Relaxed structures: Fm-3m Al(111) on Fd-3m LiGa(111)

7 cells of Al(111) on 3 of LiGa(111), with [12-3] along [1-21]; the film is strained by +1.0% and +1.0% in the plane and −0.7% along its normal. The learned potential PET-MAD placed the film on the substrate, for up to three pairs of terminations. DFT then relaxed up to 6 Å on each side of the interface, with the rest of the substrate held and the rest of the film rigid, and the same atoms of each slab alone.

The interface (Al42Ga24Li24), relaxed in r2SCAN+rVV10:
90
Lattice="0 7.5188 0 -6.5115 -3.7594 0 0 0 40.32" pbc="T T F"
Li -4.344 0.001 6.605
Li -0.003 0.001 6.605
Li -2.174 3.76 6.605
Ga -2.172 1.25 7.648
Ga -4.342 5.01 7.648
Ga -0.001 5.01 7.648
Ga -4.341 2.504 8.361
Ga 0 2.504 8.361
Ga -2.17 6.263 8.361
Li -4.344 -0.002 9.339
Li -0.003 -0.002 9.339
Li -2.173 3.758 9.339
Li -4.346 -2.509 10.292
Li -2.175 1.251 10.292
Li -0.005 5.01 10.292
Ga -4.342 2.504 11.17
Ga -0.001 2.504 11.17
Ga -2.171 6.263 11.17
Ga -4.341 0 12.057
Ga 0 0 12.057
Ga -2.171 3.759 12.057
Li -4.341 -2.506 12.943
Li -2.171 1.253 12.943
Li 0 5.013 12.943
Li -2.171 -1.253 13.829
Li -4.341 2.506 13.829
Li 0 2.506 13.829
Ga -4.341 0 14.716
Ga 0 0 14.716
Ga -2.171 3.759 14.716
Ga -2.17 1.254 15.588
Ga -4.338 5.013 15.638
Ga -6.509 1.255 15.666
Li -2.181 -1.224 16.513
Li -4.308 2.506 16.514
Li -0.014 2.484 16.507
Li -4.37 0.003 17.409
Li -6.494 3.741 17.407
Li -2.155 3.789 17.406
Ga -2.167 1.258 18.263
Ga -4.336 -2.503 18.407
Ga -6.506 1.259 18.492
Ga -2.179 -1.183 19.21
Ga -4.275 2.493 19.215
Ga -0.042 2.47 19.2
Li -4.355 -0.029 20.002
Li -6.476 3.771 20.001
Li -2.18 3.796 19.997
Al -2.366 -0.405 21.916
Al -0.58 1.937 21.9
Al -3.503 2.307 21.918
Al -4.328 -2.486 22.321
Al -5.237 0.196 22.469
Al -6.182 2.893 22.463
Al -1.538 4.496 22.456
Al -2.16 1.258 24.398
Al -5.9 -2.995 24.615
Al -3.977 -0.893 24.618
Al -4.911 1.792 24.646
Al -0.321 3.374 24.638
Al -3.107 3.907 24.606
Al -1.243 6.127 24.641
Al -5.57 -1.438 26.924
Al -0.919 0.173 26.924
Al -3.71 0.71 26.924
Al -6.5 1.247 26.924
Al -1.849 2.858 26.924
Al -4.64 3.395 26.924
Al -2.78 5.544 26.924
Al -2.47 -0.364 29.206
Al -5.26 0.173 29.206
Al -0.609 1.784 29.206
Al -3.4 2.321 29.206
Al -6.19 2.858 29.206
Al -1.539 4.469 29.206
Al -4.33 5.007 29.206
Al -5.88 -3.052 31.483
Al -4.019 -0.904 31.483
Al -2.159 1.244 31.483
Al -4.949 1.781 31.483
Al -0.298 3.393 31.483
Al -3.089 3.93 31.483
Al -1.228 6.078 31.483
Al -5.574 -1.443 33.787
Al -0.923 0.168 33.787
Al -3.714 0.705 33.787
Al -6.504 1.242 33.787
Al -1.853 2.853 33.787
Al -4.644 3.39 33.787
Al -2.784 5.539 33.787

The strained slab of Fm-3m Al(111) alone (Al42), relaxed in r2SCAN+rVV10:
42
Lattice="0 7.5188 0 -6.5115 -3.7594 0 0 0 25.6" pbc="T T F"
Al -4.31 -2.456 7.03
Al -2.45 -0.308 7.03
Al -5.241 0.23 7.03
Al -0.59 1.841 7.03
Al -3.38 2.378 7.03
Al -6.171 2.915 7.03
Al -1.52 4.526 7.03
Al -5.864 -3.013 9.351
Al -4.003 -0.865 9.351
Al -2.143 1.283 9.351
Al -4.934 1.82 9.351
Al -0.283 3.432 9.351
Al -3.073 3.969 9.351
Al -1.213 6.117 9.351
Al -5.562 -1.406 11.659
Al -0.911 0.205 11.659
Al -3.701 0.742 11.659
Al -6.492 1.279 11.659
Al -1.841 2.89 11.659
Al -4.632 3.428 11.659
Al -2.771 5.576 11.659
Al -4.322 -2.48 13.941
Al -2.461 -0.332 13.941
Al -5.252 0.205 13.941
Al -0.601 1.816 13.941
Al -3.391 2.353 13.941
Al -6.182 2.891 13.941
Al -1.531 4.502 13.941
Al -5.871 -3.02 16.219
Al -4.011 -0.872 16.219
Al -2.15 1.277 16.219
Al -4.941 1.814 16.219
Al -0.29 3.425 16.219
Al -3.081 3.962 16.219
Al -1.22 6.11 16.219
Al -5.566 -1.411 18.522
Al -0.915 0.2 18.522
Al -3.705 0.737 18.522
Al -6.496 1.274 18.522
Al -1.845 2.885 18.522
Al -4.636 3.423 18.522
Al -2.775 5.571 18.522
